Relaxed surfaces of FeSbO4 (I41md)

Miller indices refer to the conventional cell with roughly a = 6.5 Å, c = 6.2 Å. A slab's termination, or an adsorbate's site, needn't be the most stable one. Unless it was free, the lattice is the bulk crystal's, which may come from another functional.

A (100) slab with OH added as an adsorbate (6 Fe, 1 H, 25 O and 6 Sb atoms, net moment 1 μB), relaxed in r2SCAN with the first 22 atoms held:
38
Lattice="6.1815 0 0 0 6.5467 0 0 0 23.4136" pbc="T T F"
O 4.593 0 5.851
O 1.584 0 5.959
Fe 6.129 0 6.903
O 6.157 2.036 6.993
O 3.126 2.063 7.043
O 3.126 4.484 7.043
O 6.157 4.511 6.993
Sb 3.121 0 7.101
Fe 1.491 3.273 7.274
Sb 4.67 3.273 7.262
O 4.586 0 8.447
O 1.593 0 8.484
O 1.521 3.273 9.156
O 4.685 3.273 9.199
Sb 1.597 0 10.457
Fe 4.568 0 10.457
O 0.032 1.294 10.457
O 3.078 1.331 10.457
Sb 0.046 3.273 10.457
Fe 3.031 3.273 10.457
O 3.078 5.216 10.457
O 0.032 5.253 10.457
O 1.549 3.254 11.697
O 4.689 3.271 11.746
O 1.587 0.031 12.418
O 4.666 0.02 12.505
Fe 1.486 3.265 13.575
O 3.059 4.53 13.689
O 0.04 4.552 13.71
Sb 3.093 0.001 13.785
Fe 6.116 0 13.834
O 0.005 2.01 13.78
O 3.094 2.024 13.783
Sb 4.667 3.293 13.82
O 1.418 6.541 14.866
O 4.622 6.466 15
O 4.61 3.38 15.743
H 4.689 4.308 16.009

A (100) slab (6 Fe, 24 O and 6 Sb atoms), relaxed in r2SCAN with the first 22 atoms held:
36
Lattice="6.1815 0 0 0 6.5467 0 0 0 23.4136" pbc="T T F"
O 4.593 0 5.851
O 1.584 0 5.959
Fe 6.129 0 6.903
O 6.157 2.036 6.993
O 3.126 2.063 7.043
O 3.126 4.484 7.043
O 6.157 4.511 6.993
Sb 3.121 0 7.101
Fe 1.491 3.273 7.274
Sb 4.67 3.273 7.262
O 4.586 0 8.447
O 1.593 0 8.484
O 1.521 3.273 9.156
O 4.685 3.273 9.199
Sb 1.597 0 10.457
Fe 4.568 0 10.457
O 0.032 1.294 10.457
O 3.078 1.331 10.457
Sb 0.046 3.273 10.457
Fe 3.031 3.273 10.457
O 3.078 5.216 10.457
O 0.032 5.253 10.457
O 4.685 3.271 11.715
O 1.52 3.271 11.758
O 1.593 6.545 12.429
O 4.587 6.543 12.468
Fe 1.491 3.266 13.642
Sb 4.67 3.269 13.651
Sb 3.122 6.541 13.814
O 6.155 2.03 13.924
O 3.127 2.057 13.874
O 3.126 4.477 13.868
O 6.157 4.505 13.92
Fe 6.13 6.542 14.013
O 1.584 6.539 14.955
O 4.593 6.537 15.064

A (100) slab (6 Fe, 24 O and 6 Sb atoms), relaxed in HSE06+D4 with the first 22 atoms held:
36
Lattice="6.1815 0 0 0 6.5467 0 0 0 23.4136" pbc="T T F"
O 4.593 0 5.851
O 1.584 0 5.959
Fe 6.129 0 6.903
O 6.157 2.036 6.993
O 3.126 2.063 7.043
O 3.126 4.484 7.043
O 6.157 4.511 6.993
Sb 3.121 0 7.101
Fe 1.491 3.273 7.274
Sb 4.67 3.273 7.262
O 4.586 0 8.447
O 1.593 0 8.484
O 1.521 3.273 9.156
O 4.685 3.273 9.199
Sb 1.597 0 10.457
Fe 4.568 0 10.457
O 0.032 1.294 10.457
O 3.078 1.331 10.457
Sb 0.046 3.273 10.457
Fe 3.031 3.273 10.457
O 3.078 5.216 10.457
O 0.032 5.253 10.457
O 1.508 3.273 11.747
O 4.688 3.273 11.696
O 1.599 0 12.408
O 4.576 0 12.449
Fe 1.49 3.273 13.621
Sb 4.667 3.273 13.617
Sb 3.127 0 13.791
O 3.132 2.072 13.834
O 3.132 4.475 13.834
O 6.144 2.051 13.891
O 6.144 4.495 13.891
Fe 6.13 0 13.981
O 1.595 0 14.913
O 4.583 0 15.028

A (100) slab with OH added as an adsorbate (6 Fe, 1 H, 25 O and 6 Sb atoms, net moment 1 μB), relaxed in HSE06+D4 with the first 22 atoms held:
38
Lattice="6.1815 0 0 0 6.5467 0 0 0 23.4136" pbc="T T F"
O 4.593 0 5.851
O 1.584 0 5.959
Fe 6.129 0 6.903
O 6.157 2.036 6.993
O 3.126 2.063 7.043
O 3.126 4.484 7.043
O 6.157 4.511 6.993
Sb 3.121 0 7.101
Fe 1.491 3.273 7.274
Sb 4.67 3.273 7.262
O 4.586 0 8.447
O 1.593 0 8.484
O 1.521 3.273 9.156
O 4.685 3.273 9.199
Sb 1.597 0 10.457
Fe 4.568 0 10.457
O 0.032 1.294 10.457
O 3.078 1.331 10.457
Sb 0.046 3.273 10.457
Fe 3.031 3.273 10.457
O 3.078 5.216 10.457
O 0.032 5.253 10.457
O 1.535 3.255 11.687
O 4.693 3.27 11.734
O 1.588 0.028 12.413
O 4.666 0.019 12.492
Fe 1.488 3.266 13.552
O 3.093 2.019 13.745
O 6.179 2.01 13.749
O 0.028 4.547 13.684
O 3.06 4.531 13.659
Sb 4.667 3.289 13.781
Sb 3.1 6.545 13.754
Fe 6.115 6.546 13.786
O 1.4 6.539 14.827
O 4.61 6.463 14.962
O 4.592 3.371 15.694
H 4.67 4.296 15.966
